Relaxed structures from a DFT study of Mo(CO)5 adsorbed on Mo(110)

They can include metastable forms and reference structures, such as a clean host or a free molecule. Learned potentials proposed many of the starting structures, and made any amorphous part.

A slab (C5Mo101O5), relaxed in rev-vdW-DF2 with the first 50 atoms held:
111
Lattice="13.6343 0 0 -4.5448 12.8545 0 0 0 25" pbc="T T F"
Mo 0 0 6
Mo 2.727 0 6
Mo 5.454 0 6
Mo 8.181 0 6
Mo 10.907 0 6
Mo -0.909 2.571 6
Mo 1.818 2.571 6
Mo 4.545 2.571 6
Mo 7.272 2.571 6
Mo 9.998 2.571 6
Mo -1.818 5.142 6
Mo 0.909 5.142 6
Mo 3.636 5.142 6
Mo 6.363 5.142 6
Mo 9.089 5.142 6
Mo -2.727 7.713 6
Mo 0 7.713 6
Mo 2.727 7.713 6
Mo 5.454 7.713 6
Mo 8.181 7.713 6
Mo -3.636 10.284 6
Mo -0.909 10.284 6
Mo 1.818 10.284 6
Mo 4.545 10.284 6
Mo 7.272 10.284 6
Mo 0.909 1.286 8.226
Mo 3.636 1.286 8.226
Mo 6.363 1.286 8.226
Mo 9.089 1.286 8.226
Mo 11.816 1.286 8.226
Mo 0 3.856 8.226
Mo 2.727 3.856 8.226
Mo 5.454 3.856 8.226
Mo 8.181 3.856 8.226
Mo 10.907 3.856 8.226
Mo -0.909 6.427 8.226
Mo 1.818 6.427 8.226
Mo 4.545 6.427 8.226
Mo 7.272 6.427 8.226
Mo 9.999 6.427 8.226
Mo -1.818 8.998 8.226
Mo 0.909 8.998 8.226
Mo 3.636 8.998 8.226
Mo 6.363 8.998 8.226
Mo 9.089 8.998 8.226
Mo -2.727 11.569 8.226
Mo 0 11.569 8.226
Mo 2.727 11.569 8.226
Mo 5.454 11.569 8.226
Mo 8.181 11.569 8.226
Mo 4.556 2.609 10.439
Mo 0.914 5.151 10.442
Mo 3.669 5.188 10.426
Mo 6.391 5.153 10.443
Mo 2.729 7.746 10.425
Mo 9.983 10.25 10.432
Mo 6.347 12.837 10.441
Mo 9.06 12.811 10.414
Mo 5.435 0.002 10.485
Mo 8.176 0.001 10.45
Mo 1.817 2.541 10.473
Mo 7.262 2.588 10.469
Mo 10.016 2.562 10.476
Mo 12.721 2.552 10.464
Mo -1.812 5.128 10.478
Mo 9.104 5.134 10.458
Mo -2.72 7.702 10.46
Mo 0.009 7.716 10.465
Mo 5.461 7.72 10.462
Mo 8.183 7.702 10.464
Mo -0.92 10.294 10.483
Mo 1.801 10.298 10.466
Mo 4.537 10.289 10.464
Mo 7.255 10.261 10.451
Mo -1.832 12.833 10.457
Mo 4.568 6.445 12.544
Mo 8.159 11.533 12.544
Mo 0.798 1.103 12.646
Mo 6.434 1.26 12.581
Mo 9.095 1.271 12.588
Mo 3.709 1.389 12.645
Mo 8.223 3.845 12.6
Mo 0.036 3.861 12.616
Mo 2.754 3.967 12.551
Mo 7.296 6.419 12.59
Mo 10.009 6.414 12.604
Mo -0.92 6.452 12.618
Mo -1.825 8.965 12.586
Mo 0.875 9.009 12.612
Mo 3.604 8.996 12.582
Mo 6.355 8.995 12.584
Mo 9.098 8.986 12.589
Mo 2.712 11.563 12.601
Mo 5.451 11.579 12.593
Mo 11.813 1.293 12.682
Mo 5.467 3.852 12.743
Mo 10.87 3.89 12.668
Mo 1.791 6.407 12.71
Mo -2.74 11.532 12.665
Mo 0.018 11.562 12.703
C 2.337 0.468 14.026
C -0.217 2.324 14.162
C 3.942 3.032 14.194
C 1.452 5.029 14.22
O 12.155 2.793 14.274
O -1.565 12.172 14.351
Mo 1.882 2.477 14.593
O 5.019 3.491 14.758
O 1.392 4.566 15.372
C 2.573 1.842 16.426
O 3.002 1.466 17.422

A slab (C5Mo101O5), relaxed in rev-vdW-DF2 with the first 50 atoms held:
111
Lattice="13.6343 0 0 -4.5448 12.8545 0 0 0 25" pbc="T T F"
Mo 0 0 6
Mo 2.727 0 6
Mo 5.454 0 6
Mo 8.181 0 6
Mo 10.907 0 6
Mo -0.909 2.571 6
Mo 1.818 2.571 6
Mo 4.545 2.571 6
Mo 7.272 2.571 6
Mo 9.998 2.571 6
Mo -1.818 5.142 6
Mo 0.909 5.142 6
Mo 3.636 5.142 6
Mo 6.363 5.142 6
Mo 9.089 5.142 6
Mo -2.727 7.713 6
Mo 0 7.713 6
Mo 2.727 7.713 6
Mo 5.454 7.713 6
Mo 8.181 7.713 6
Mo -3.636 10.284 6
Mo -0.909 10.284 6
Mo 1.818 10.284 6
Mo 4.545 10.284 6
Mo 7.272 10.284 6
Mo 0.909 1.286 8.226
Mo 3.636 1.286 8.226
Mo 6.363 1.286 8.226
Mo 9.089 1.286 8.226
Mo 11.816 1.286 8.226
Mo 0 3.856 8.226
Mo 2.727 3.856 8.226
Mo 5.454 3.856 8.226
Mo 8.181 3.856 8.226
Mo 10.907 3.856 8.226
Mo -0.909 6.427 8.226
Mo 1.818 6.427 8.226
Mo 4.545 6.427 8.226
Mo 7.272 6.427 8.226
Mo 9.999 6.427 8.226
Mo -1.818 8.998 8.226
Mo 0.909 8.998 8.226
Mo 3.636 8.998 8.226
Mo 6.363 8.998 8.226
Mo 9.089 8.998 8.226
Mo -2.727 11.569 8.226
Mo 0 11.569 8.226
Mo 2.727 11.569 8.226
Mo 5.454 11.569 8.226
Mo 8.181 11.569 8.226
Mo -0.873 2.6 10.43
Mo 1.838 2.577 10.43
Mo 10.02 2.606 10.414
Mo -1.8 5.182 10.419
Mo 1.791 10.252 10.432
Mo 4.528 10.253 10.433
Mo 3.605 12.817 10.419
Mo 2.715 0.016 10.469
Mo 10.884 0.003 10.47
Mo 13.621 0.003 10.473
Mo 4.567 2.556 10.472
Mo 7.271 2.57 10.488
Mo 3.651 5.133 10.464
Mo 6.379 5.12 10.47
Mo 9.095 5.139 10.479
Mo 0.922 5.153 10.456
Mo -0.004 7.718 10.466
Mo 2.724 7.696 10.458
Mo 5.46 7.704 10.46
Mo 8.175 7.717 10.451
Mo 10.898 7.726 10.461
Mo -0.926 10.29 10.465
Mo 7.264 10.292 10.466
Mo 9.982 10.3 10.466
Mo 0.911 12.845 10.483
Mo 9.059 1.281 12.521
Mo 0 3.887 12.547
Mo 3.637 1.251 12.609
Mo 11.858 1.393 12.612
Mo 2.73 3.815 12.578
Mo 5.491 3.82 12.613
Mo 10.934 3.886 12.613
Mo -0.911 6.445 12.58
Mo 1.827 6.424 12.587
Mo 4.552 6.4 12.593
Mo 7.289 6.41 12.598
Mo 9.998 6.488 12.576
Mo -1.821 9.001 12.604
Mo 0.9 9.002 12.589
Mo 3.614 8.982 12.566
Mo 6.356 8.975 12.599
Mo 9.067 9.017 12.591
Mo -0.052 11.548 12.579
Mo 2.747 11.54 12.637
Mo -2.756 11.557 12.614
Mo 6.314 1.258 12.724
Mo 8.186 3.899 12.726
Mo 5.415 11.47 12.652
Mo 8.126 11.581 12.667
Mo 0.866 1.246 12.752
C 10.324 2.26 13.987
C 4.074 12.666 14.072
C 13.3 0.612 14.276
O 9.773 3.446 14.353
O 2.779 12.74 14.419
Mo 10.584 0.222 14.705
O 12.802 0.407 15.393
C 6.263 11.182 15.523
O 6.348 10.182 16.094
C 9.623 0.884 16.371
O 8.996 1.275 17.252

A slab (C5Mo101O5), relaxed in rev-vdW-DF2 with the first 50 atoms held:
111
Lattice="13.6343 0 0 -4.5448 12.8545 0 0 0 25" pbc="T T F"
Mo 0 0 6
Mo 2.727 0 6
Mo 5.454 0 6
Mo 8.181 0 6
Mo 10.907 0 6
Mo -0.909 2.571 6
Mo 1.818 2.571 6
Mo 4.545 2.571 6
Mo 7.272 2.571 6
Mo 9.998 2.571 6
Mo -1.818 5.142 6
Mo 0.909 5.142 6
Mo 3.636 5.142 6
Mo 6.363 5.142 6
Mo 9.089 5.142 6
Mo -2.727 7.713 6
Mo 0 7.713 6
Mo 2.727 7.713 6
Mo 5.454 7.713 6
Mo 8.181 7.713 6
Mo -3.636 10.284 6
Mo -0.909 10.284 6
Mo 1.818 10.284 6
Mo 4.545 10.284 6
Mo 7.272 10.284 6
Mo 0.909 1.286 8.226
Mo 3.636 1.286 8.226
Mo 6.363 1.286 8.226
Mo 9.089 1.286 8.226
Mo 11.816 1.286 8.226
Mo 0 3.856 8.226
Mo 2.727 3.856 8.226
Mo 5.454 3.856 8.226
Mo 8.181 3.856 8.226
Mo 10.907 3.856 8.226
Mo -0.909 6.427 8.226
Mo 1.818 6.427 8.226
Mo 4.545 6.427 8.226
Mo 7.272 6.427 8.226
Mo 9.999 6.427 8.226
Mo -1.818 8.998 8.226
Mo 0.909 8.998 8.226
Mo 3.636 8.998 8.226
Mo 6.363 8.998 8.226
Mo 9.089 8.998 8.226
Mo -2.727 11.569 8.226
Mo 0 11.569 8.226
Mo 2.727 11.569 8.226
Mo 5.454 11.569 8.226
Mo 8.181 11.569 8.226
Mo 10.903 0.005 10.449
Mo 7.297 2.627 10.421
Mo 3.642 5.154 10.437
Mo 6.393 5.171 10.431
Mo 9.118 5.158 10.449
Mo 2.723 7.718 10.444
Mo 5.444 7.731 10.448
Mo -0.931 10.245 10.421
Mo 9.98 10.265 10.448
Mo -1.838 12.815 10.422
Mo 9.077 12.839 10.442
Mo 8.16 0.011 10.488
Mo 1.835 2.549 10.49
Mo -0.888 2.562 10.476
Mo 4.551 2.558 10.499
Mo 9.994 2.589 10.47
Mo -1.803 5.131 10.46
Mo 0.922 5.118 10.482
Mo 0.001 7.699 10.454
Mo 8.18 7.72 10.46
Mo 10.905 7.698 10.461
Mo 1.808 10.297 10.482
Mo 4.528 10.304 10.464
Mo 7.258 10.288 10.463
Mo 0.897 12.838 10.451
Mo -2.753 11.522 12.547
Mo 9.159 1.261 12.585
Mo 11.827 1.273 12.59
Mo 6.481 1.438 12.637
Mo 10.947 3.846 12.602
Mo 5.422 4.011 12.585
Mo -0.904 6.404 12.6
Mo 1.833 6.448 12.588
Mo 10.016 6.416 12.593
Mo 4.533 6.483 12.572
Mo 7.285 6.464 12.553
Mo 0.895 8.937 12.577
Mo -1.827 8.965 12.581
Mo 3.613 9.032 12.602
Mo 6.354 9.03 12.598
Mo 9.076 8.99 12.591
Mo -0.059 11.455 12.638
Mo 5.429 11.57 12.607
Mo 8.174 11.584 12.588
Mo 3.57 1.068 12.684
Mo 0.896 1.269 12.672
Mo -0.016 3.884 12.655
Mo 2.802 3.882 12.678
Mo 8.186 3.872 12.736
Mo 2.716 11.554 12.713
C 5.215 0.348 13.903
C 2.58 2.28 14.129
O 1.33 2.806 14.239
C 6.673 3.062 14.22
O 1.156 11.988 14.299
Mo 4.688 2.386 14.674
O 7.728 3.576 14.762
C 4.168 4.059 15.728
C 5.501 1.668 16.401
O 3.879 4.965 16.381
O 5.986 1.262 17.362

A slab (C5Mo101O5), relaxed in rev-vdW-DF2 with the first 50 atoms held:
111
Lattice="13.6343 0 0 -4.5448 12.8545 0 0 0 25" pbc="T T F"
Mo 0 0 6
Mo 2.727 0 6
Mo 5.454 0 6
Mo 8.181 0 6
Mo 10.907 0 6
Mo -0.909 2.571 6
Mo 1.818 2.571 6
Mo 4.545 2.571 6
Mo 7.272 2.571 6
Mo 9.998 2.571 6
Mo -1.818 5.142 6
Mo 0.909 5.142 6
Mo 3.636 5.142 6
Mo 6.363 5.142 6
Mo 9.089 5.142 6
Mo -2.727 7.713 6
Mo 0 7.713 6
Mo 2.727 7.713 6
Mo 5.454 7.713 6
Mo 8.181 7.713 6
Mo -3.636 10.284 6
Mo -0.909 10.284 6
Mo 1.818 10.284 6
Mo 4.545 10.284 6
Mo 7.272 10.284 6
Mo 0.909 1.286 8.226
Mo 3.636 1.286 8.226
Mo 6.363 1.286 8.226
Mo 9.089 1.286 8.226
Mo 11.816 1.286 8.226
Mo 0 3.856 8.226
Mo 2.727 3.856 8.226
Mo 5.454 3.856 8.226
Mo 8.181 3.856 8.226
Mo 10.907 3.856 8.226
Mo -0.909 6.427 8.226
Mo 1.818 6.427 8.226
Mo 4.545 6.427 8.226
Mo 7.272 6.427 8.226
Mo 9.999 6.427 8.226
Mo -1.818 8.998 8.226
Mo 0.909 8.998 8.226
Mo 3.636 8.998 8.226
Mo 6.363 8.998 8.226
Mo 9.089 8.998 8.226
Mo -2.727 11.569 8.226
Mo 0 11.569 8.226
Mo 2.727 11.569 8.226
Mo 5.454 11.569 8.226
Mo 8.181 11.569 8.226
Mo 0.021 0.032 10.446
Mo -0.898 2.587 10.44
Mo 10.022 2.601 10.447
Mo 0.921 5.159 10.428
Mo 5.438 7.691 10.435
Mo 4.519 10.248 10.419
Mo 1.802 10.262 10.435
Mo 2.739 0.001 10.451
Mo 1.833 2.585 10.474
Mo 4.572 2.557 10.469
Mo 7.279 2.562 10.472
Mo 3.64 5.132 10.464
Mo 6.366 5.135 10.456
Mo -1.81 5.161 10.474
Mo 9.086 5.153 10.451
Mo -0.011 7.713 10.464
Mo 2.716 7.697 10.456
Mo 8.165 7.73 10.479
Mo 10.885 7.734 10.469
Mo -0.917 10.284 10.456
Mo 7.256 10.274 10.459
Mo 9.987 10.288 10.472
Mo 0.931 12.846 10.479
Mo 3.632 12.836 10.459
Mo 6.358 12.847 10.451
Mo 1.002 1.285 12.587
Mo 3.689 1.271 12.606
Mo 9.161 1.368 12.576
Mo 5.467 3.829 12.604
Mo 2.75 3.854 12.597
Mo 8.188 3.878 12.603
Mo 10.876 3.945 12.587
Mo -0.919 6.449 12.597
Mo 1.786 6.382 12.585
Mo 4.552 6.423 12.573
Mo 7.253 6.406 12.587
Mo 9.967 6.472 12.606
Mo -1.848 9.002 12.604
Mo 0.903 9.004 12.573
Mo 3.612 8.965 12.564
Mo -0.013 11.545 12.587
Mo -2.709 11.583 12.604
Mo 8.236 11.664 12.575
Mo 6.36 1.269 12.716
Mo 11.83 1.305 12.669
Mo -0.042 3.797 12.709
Mo 6.339 8.982 12.658
Mo 9.074 8.99 12.717
Mo 2.72 11.542 12.658
Mo 5.379 11.463 12.653
C 6.92 10.831 14.046
C 4.273 12.704 14.048
C -0.844 2.68 14.142
O 7.458 9.623 14.366
O 2.955 12.81 14.368
Mo 6.291 12.747 14.777
O 12.243 1.907 14.966
C 9.684 0.628 16.285
C 7.402 11.916 16.267
O 8.992 0.975 17.136
O 7.98 11.386 17.109
